Relaxed surfaces of SrMgAs2O7 (P21/c)

Miller indices refer to the conventional cell with roughly a = 5.5 Å, b = 8.5 Å, c = 14.2 Å, beta = 111.3°. A slab's termination, or an adsorbate's site, needn't be the most stable one. Unless it was free, the lattice is the bulk crystal's, which may come from another functional.

A (10-4) slab (32 As, 16 Mg, 112 O and 16 Sr atoms), relaxed in r2SCAN with the first 80 atoms held:
176
Lattice="8.4523 0 0 0 21.3522 0 0 0 29.9279" pbc="T T F"
O 8.048 0.401 12.077
O 4.631 11.077 12.077
As 5.884 4.793 12.324
As 6.794 15.469 12.324
O 0.981 10.302 12.414
O 3.245 20.978 12.414
As 0.197 8.82 12.48
As 4.029 19.496 12.48
O 7.599 4.773 12.724
Mg 5.423 7.997 12.7
O 5.08 15.449 12.724
Mg 7.255 18.673 12.7
Sr 5.686 1.073 12.827
O 3.393 7.996 12.757
Sr 6.993 11.749 12.827
O 0.833 18.672 12.757
O 7.062 9.118 12.88
O 5.616 19.794 12.88
Sr 1.46 0.932 13.717
O 1.39 3.563 13.664
Sr 2.767 11.609 13.717
O 2.836 14.239 13.664
Mg 3.029 4.684 13.844
O 5.06 4.686 13.787
O 0.854 7.908 13.82
Mg 1.197 15.36 13.844
O 7.619 15.362 13.787
O 3.372 18.584 13.82
O 7.471 2.379 14.131
As 8.255 3.861 14.064
O 5.207 13.055 14.131
As 4.423 14.537 14.064
As 2.568 7.888 14.22
As 1.658 18.564 14.22
O 3.821 1.604 14.467
O 0.405 12.28 14.467
O 5.545 7.784 14.765
O 7.134 18.46 14.765
O 2.718 6.369 14.894
O 1.508 17.045 14.894
O 5.734 10.648 15.034
O 6.944 21.324 15.034
O 2.907 9.232 15.162
O 1.319 19.909 15.162
O 8.048 4.737 15.46
O 4.631 15.413 15.46
As 5.884 9.129 15.708
As 6.794 19.805 15.708
O 3.245 3.961 15.797
O 0.981 14.638 15.797
As 4.029 2.48 15.864
As 0.197 13.156 15.864
O 0.833 1.655 16.141
Mg 7.255 1.656 16.084
O 7.599 9.108 16.108
O 3.393 12.331 16.141
Mg 5.423 12.333 16.084
O 5.08 19.785 16.108
Sr 5.686 5.408 16.211
Sr 6.993 16.084 16.211
O 5.616 2.778 16.264
O 7.062 13.454 16.264
O 1.39 7.898 17.047
O 2.836 18.575 17.047
Sr 1.46 5.268 17.101
Sr 2.767 15.944 17.101
O 3.372 1.568 17.204
Mg 3.029 9.02 17.228
O 5.06 9.021 17.171
O 0.854 12.244 17.204
Mg 1.197 19.696 17.228
O 7.619 19.697 17.171
As 8.255 8.197 17.448
As 4.423 18.873 17.448
O 7.471 6.715 17.514
O 5.207 17.391 17.514
As 1.658 1.547 17.603
As 2.568 12.223 17.603
O 3.821 5.939 17.851
O 0.405 16.615 17.851
O 0.62 3.854 7.391
O 3.606 14.53 7.391
O 7.102 9.614 8.214
O 5.577 20.29 8.214
O 5.532 1.875 8.334
O 7.146 12.551 8.334
As 0.272 4.693 8.717
As 3.955 15.37 8.717
As 5.817 0.378 8.977
O 0.855 6.271 8.964
As 6.862 11.054 8.977
O 3.371 16.948 8.964
O 7.046 4.863 9.116
O 5.633 15.539 9.116
Mg 5.546 3.566 9.336
Mg 7.133 14.242 9.336
O 7.549 0.491 9.39
O 3.632 4.182 9.433
O 5.13 11.167 9.39
O 0.594 14.859 9.433
Sr 7.123 7.431 9.468
Sr 5.556 18.107 9.468
O 0.93 3.834 10.19
O 2.784 10.033 10.172
O 3.296 14.511 10.19
O 1.442 20.709 10.172
Sr 2.701 7.125 10.418
Sr 1.525 17.801 10.418
O 4.981 0.315 10.467
O 7.698 10.991 10.467
Mg 3.024 0.433 10.607
As 4.385 10.236 10.642
Mg 1.202 11.109 10.607
As 8.294 20.913 10.642
As 2.59 3.769 10.683
O 5.065 8.682 10.687
As 1.636 14.445 10.683
O 7.613 19.358 10.687
O 0.444 7.941 11.098
O 3.782 18.617 11.098
O 2.736 2.215 11.313
O 1.49 12.891 11.313
O 5.638 3.433 11.388
O 7.04 14.109 11.388
O 5.738 6.31 11.622
O 6.941 16.986 11.622
O 2.842 4.996 11.835
O 1.384 15.672 11.835
O 7.069 1.345 18.093
O 5.61 12.021 18.093
O 1.512 0.031 18.306
O 2.714 10.707 18.306
O 1.412 2.908 18.54
O 2.814 13.584 18.54
O 6.962 4.126 18.615
O 5.716 14.802 18.615
O 8.009 9.076 18.83
O 4.67 19.752 18.83
As 6.816 2.571 19.245
O 3.387 8.335 19.241
As 5.862 13.247 19.245
O 0.839 19.011 19.241
Mg 7.25 5.908 19.321
As 4.067 6.78 19.286
Mg 5.428 16.584 19.321
As 0.159 17.456 19.286
O 0.755 6.026 19.461
Sr 5.752 9.891 19.51
O 3.472 16.702 19.461
Sr 6.927 20.568 19.51
O 5.156 2.506 19.738
O 7.523 13.182 19.738
O 5.668 6.983 19.756
O 7.01 17.659 19.756
O 7.858 2.158 20.495
O 3.323 5.849 20.538
Sr 1.33 9.585 20.46
O 4.82 12.834 20.495
O 0.904 16.526 20.538
Sr 2.896 20.262 20.46
Mg 1.319 2.774 20.591
Mg 2.907 13.451 20.591
O 2.819 1.477 20.812
O 1.407 12.154 20.812
O 5.081 0.069 20.964
As 1.59 5.963 20.95
O 7.597 10.745 20.964
As 2.636 16.639 20.95
As 4.498 1.647 21.211
As 8.181 12.323 21.211
O 1.306 4.466 21.594
O 2.92 15.142 21.594
O 1.35 7.403 21.714
O 2.876 18.079 21.714
O 4.846 2.487 22.537
O 7.832 13.163 22.537

A (001) slab (8 As, 4 Mg, 28 O and 4 Sr atoms), relaxed in r2SCAN:
44
Lattice="5.4997 0 0 0 8.4523 0 0 0 28.1967" pbc="T T F"
O 5.28 5.356 7.303
O 2.656 4.973 8.082
As 4.232 4.542 8.288
Sr 1.328 6.847 8.282
O 4.486 2.912 8.479
O 4.715 7.862 9.289
Mg 4.954 1.405 9.529
O 1.441 1.228 9.589
O 4.647 5.23 9.959
As 4.127 6.8 10.483
O 2.462 7.023 10.566
As 2.158 1.551 11.054
O 3.827 1.428 11.169
O 1.785 3.248 11.335
O 4.905 6.955 11.956
O 1.416 0.72 12.313
Mg 1.364 7.141 12.313
O 2.317 5.474 12.821
As 1.787 3.906 12.961
O 0.249 3.719 13.566
Sr 4.765 1.346 13.707
O 2.91 3.093 13.91
O 0.674 7.319 14.287
Sr 4.318 5.572 14.489
O 3.334 7.945 14.63
As 1.796 8.132 15.235
O 1.267 1.248 15.376
Mg 2.219 2.915 15.884
O 2.167 4.946 15.884
O 4.178 2.729 16.241
O 1.798 7.474 16.862
O 5.256 5.654 17.028
As 1.425 5.777 17.142
O 1.122 2.797 17.63
As 4.956 2.574 17.714
O 4.436 1.003 18.238
O 2.143 5.454 18.608
Mg 4.129 5.631 18.668
O 4.368 3.636 18.908
O 4.597 7.138 19.718
As 4.851 0.316 19.909
Sr 2.255 2.621 19.915
O 0.928 0.746 20.115
O 3.803 1.129 20.894

A (100) slab (16 As, 8 Mg, 56 O and 8 Sr atoms), relaxed in r2SCAN with the first 36 atoms held:
88
Lattice="8.4523 0 0 0 14.1165 0 0 0 25.5179" pbc="T T F"
As 5.884 5.515 11.006
O 2.907 6.067 10.95
As 6.794 12.573 11.006
O 1.319 13.125 10.95
O 7.599 5.125 11.1
O 5.08 12.184 11.1
O 3.245 1.948 11.195
O 0.981 9.007 11.195
Mg 3.029 4.026 11.333
O 5.06 4.082 11.318
Mg 1.197 11.085 11.333
O 7.619 11.14 11.318
O 8.048 2.492 11.843
O 4.631 9.55 11.843
O 5.734 6.593 12.271
O 6.944 13.651 12.271
Sr 5.686 1.963 12.7
Sr 6.993 9.021 12.7
Sr 1.46 1.07 12.818
Sr 2.767 8.128 12.818
O 2.718 3.498 13.247
O 1.508 10.556 13.247
O 3.821 0.541 13.675
O 0.405 7.599 13.675
O 3.393 6.009 14.2
Mg 5.423 6.064 14.185
O 0.833 13.067 14.2
Mg 7.255 13.123 14.185
O 7.471 1.084 14.323
O 5.207 8.143 14.323
O 0.854 4.965 14.418
O 3.372 12.024 14.418
As 2.568 4.576 14.512
As 1.658 11.635 14.512
O 5.545 4.024 14.567
O 7.134 11.082 14.567
Sr 1.602 3.214 7.996
Sr 2.624 10.272 7.996
O 2.614 5.376 8.154
O 1.612 12.434 8.154
O 3.739 2.39 8.466
O 0.488 9.448 8.466
O 0.898 0.897 8.984
O 3.328 7.955 8.984
O 7.651 3.032 9.139
O 5.028 10.09 9.139
As 2.53 6.498 9.359
O 0.802 6.896 9.389
As 1.696 13.557 9.359
O 3.424 13.954 9.389
Mg 7.395 1.035 9.464
O 5.519 6.146 9.521
Mg 5.284 8.094 9.464
O 7.159 13.204 9.521
As 4.017 1.435 9.785
As 0.209 8.493 9.785
O 5.612 1.241 10.219
O 7.066 8.299 10.219
O 1.396 3.909 10.297
O 2.83 10.968 10.297
As 8.248 3.597 10.611
As 4.431 10.655 10.611
As 0.205 6.494 14.907
As 4.021 13.552 14.907
O 7.056 6.182 15.221
O 5.622 13.24 15.221
O 1.386 1.792 15.298
O 2.84 8.85 15.298
As 8.243 1.598 15.732
As 4.435 8.656 15.732
O 2.933 3.945 15.997
O 1.293 11.003 15.997
Mg 3.169 1.997 16.054
O 7.651 3.195 16.129
Mg 1.058 9.055 16.054
O 5.028 10.253 16.129
As 5.922 3.593 16.159
As 6.756 10.651 16.159
O 3.425 0.001 16.378
O 0.802 7.059 16.378
O 5.124 2.136 16.534
O 7.554 9.194 16.534
O 7.965 0.643 17.052
O 4.714 7.701 17.052
O 5.839 4.715 17.364
O 6.84 11.773 17.364
Sr 6.85 6.877 17.522
Sr 5.828 13.935 17.522

A (011) slab (16 As, 8 Mg, 56 O and 8 Sr atoms), relaxed in r2SCAN:
88
Lattice="5.4997 0 0 -0.3334 15.6213 0 0 0 30.2889" pbc="T T F"
O 1.543 14.105 7.911
Sr 3.755 15.059 8.167
O 1.011 5.945 8.346
Mg 4.665 6.136 8.808
O 4.812 12.937 8.963
O 0.149 0.938 9.092
O 3.43 4.702 9.159
O 3.818 7.724 9.281
As 0.933 13.341 9.264
As 1.783 4.946 9.444
O 2.931 0.931 9.684
O 0.953 3.55 9.69
O 1.886 12.15 9.905
Mg 3.779 11.555 10.068
As 1.366 0.647 10.186
O 5.175 9.973 10.223
As 3.965 8.847 10.488
O 0.93 14.54 10.558
O 2.656 9.84 10.745
Sr 4.414 2.725 10.837
O 1.672 5.865 10.967
O 0.99 1.366 11.641
O 4.571 12.251 11.692
O 4.233 7.91 11.954
Sr 1.049 10.767 12.338
O 2.577 3.653 12.388
As 1.478 4.923 12.447
O 5.404 4.402 12.573
O 4.096 14.694 12.676
As 4.012 12.993 13.067
O 3.959 1.595 13.223
Mg 1.964 1.882 13.299
O 2.451 12.598 13.481
As 3.769 8.461 13.576
O 1.985 5.931 13.669
O 2.116 8.665 13.76
O 4.535 9.947 13.76
As 4.717 0.278 13.922
O 0.862 0.377 14.223
O 5.095 12.668 14.3
O 4.512 7.271 14.477
Sr 3.996 4.552 14.688
Mg 0.996 7.244 14.814
O 1.931 2.96 15.012
O 3.569 15.333 15.277
Mg 4.503 11.049 15.475
Sr 1.504 13.741 15.601
O 0.987 11.022 15.812
O 0.405 5.625 15.989
O 4.971 2.295 16.066
As 1.116 2.394 16.367
O 0.965 8.346 16.529
O 3.384 9.629 16.528
O 3.514 12.362 16.62
As 1.73 9.832 16.713
O 3.049 5.695 16.808
Mg 3.87 0.79 16.99
O 1.875 1.077 17.066
As 1.488 5.3 17.222
O 1.404 3.599 17.613
O 0.096 13.892 17.716
As 4.021 13.37 17.842
O 2.923 14.64 17.901
Sr 4.45 7.526 17.951
O 1.267 10.384 18.334
O 4.843 1.306 18.648
O 0.929 6.042 18.597
O 3.828 12.428 19.322
O 2.844 8.453 19.544
Sr 1.086 15.569 19.452
O 4.57 3.754 19.731
As 1.535 9.447 19.801
As 4.467 2.025 20.103
O 0.324 8.32 20.065
Mg 1.72 6.738 20.221
O 3.613 6.143 20.384
O 2.902 1.74 20.605
O 4.547 14.743 20.599
As 3.717 13.348 20.845
As 4.567 4.953 21.025
O 1.681 10.569 21.008
O 2.07 13.591 21.13
O 0.185 1.734 21.197
O 0.688 5.356 21.326
Mg 0.835 12.157 21.481
O 4.489 12.348 21.943
Sr 1.745 3.234 22.122
O 3.957 4.188 22.378

A (10-2) slab (24 As, 12 Mg, 84 O and 12 Sr atoms), relaxed in r2SCAN:
132
Lattice="8.4523 0 0 0 14.3739 0 0 0 29.76" pbc="T T F"
O 3.964 6.233 7.734
O 0.262 13.42 7.734
Sr 1.149 1.5 7.842
Sr 3.078 8.687 7.842
O 6.898 5.581 8.106
O 5.781 12.768 8.106
O 3.389 2.157 8.54
O 0.837 9.344 8.54
O 6.9 0.823 8.583
O 8.076 3.229 8.562
As 5.423 6.391 8.594
O 5.778 8.01 8.583
O 4.603 10.416 8.562
As 7.256 13.578 8.594
O 1.15 5.577 8.707
O 3.076 12.764 8.707
As 8.18 4.808 9.105
As 4.499 11.995 9.105
Mg 2.921 5.48 9.614
Mg 1.305 12.667 9.614
O 4.923 5.699 10.024
O 7.755 12.886 10.024
Mg 7.217 1.979 10.128
As 3.829 2.524 10.093
Mg 5.461 9.166 10.128
As 0.397 9.711 10.093
O 0.808 1.456 10.215
O 3.418 8.643 10.215
O 5.431 2.817 10.477
O 7.247 10.004 10.477
O 2.887 3.801 10.677
O 1.339 10.988 10.677
O 7.868 4.762 10.756
O 4.81 11.949 10.756
O 3.401 1.179 11.149
O 0.825 8.366 11.149
O 2.548 6.364 11.426
O 1.678 13.551 11.426
As 1.714 0.842 11.49
As 2.512 8.029 11.49
O 7.018 0.731 11.818
O 5.66 7.918 11.818
Sr 5.713 4.942 12.098
Sr 6.965 12.129 12.098
Sr 1.356 4.455 12.664
Sr 2.87 11.642 12.664
O 1.29 1.633 12.907
O 2.936 8.82 12.907
As 6.774 1.364 13.33
As 5.904 8.551 13.33
O 6.958 3.026 13.432
O 5.72 10.213 13.432
O 5.07 1.185 13.746
O 3.728 4.676 13.654
O 7.608 8.372 13.746
O 0.499 11.862 13.654
O 7.516 5.565 13.761
O 5.163 12.752 13.761
O 1.38 6.819 14.031
O 2.847 14.006 14.031
O 7.6 0.539 14.541
As 8.235 6.912 14.468
O 5.078 7.726 14.541
As 4.444 14.099 14.468
Mg 1.164 0.473 14.603
Mg 3.062 7.66 14.603
O 0.852 3.925 15.219
Mg 7.288 3.99 15.157
O 3.374 11.112 15.219
Mg 5.39 11.177 15.157
As 4.009 4.739 15.292
As 0.217 11.926 15.292
O 5.606 4.832 15.73
O 7.073 12.019 15.73
O 3.382 3.279 16.014
O 3.29 6.086 15.999
O 0.844 10.466 16.014
O 0.936 13.273 15.999
O 7.954 6.975 16.106
O 4.725 14.162 16.106
O 1.494 1.438 16.328
O 2.732 8.625 16.328
As 1.678 3.1 16.43
As 2.548 10.287 16.43
O 7.162 2.83 16.853
O 5.517 10.017 16.853
Sr 7.096 0.009 17.096
Sr 5.582 7.196 17.096
Sr 1.487 6.709 17.662
Sr 2.739 13.896 17.662
O 1.434 3.733 17.942
O 2.792 10.92 17.942
As 6.738 3.622 18.27
O 6.774 5.287 18.334
As 5.941 10.809 18.27
O 5.905 12.474 18.334
O 5.051 3.285 18.611
O 7.627 10.472 18.611
O 3.642 6.889 19.004
O 0.584 14.075 19.004
O 5.565 0.663 19.083
O 7.113 7.85 19.083
O 3.021 1.646 19.283
O 1.205 8.833 19.283
O 7.644 3.008 19.545
O 5.034 10.195 19.545
Mg 1.235 2.485 19.632
Mg 2.991 9.672 19.632
As 4.623 1.939 19.667
O 0.697 5.951 19.737
As 8.055 9.126 19.667
O 3.529 13.138 19.737
Mg 7.147 6.171 20.146
Mg 5.531 13.358 20.146
As 3.954 6.843 20.655
As 0.273 14.03 20.655
O 5.376 6.074 21.053
O 7.302 13.261 21.053
O 0.377 1.234 21.198
O 5.063 2.307 21.22
O 1.552 3.641 21.177
As 1.197 5.26 21.166
O 3.849 8.421 21.198
O 7.615 9.494 21.22
O 2.674 10.828 21.177
As 3.03 12.447 21.166
O 2.671 6.07 21.654
O 1.555 13.257 21.654
Sr 7.304 2.964 21.918
Sr 5.375 10.151 21.918
O 8.191 5.418 22.026
O 4.488 12.605 22.026
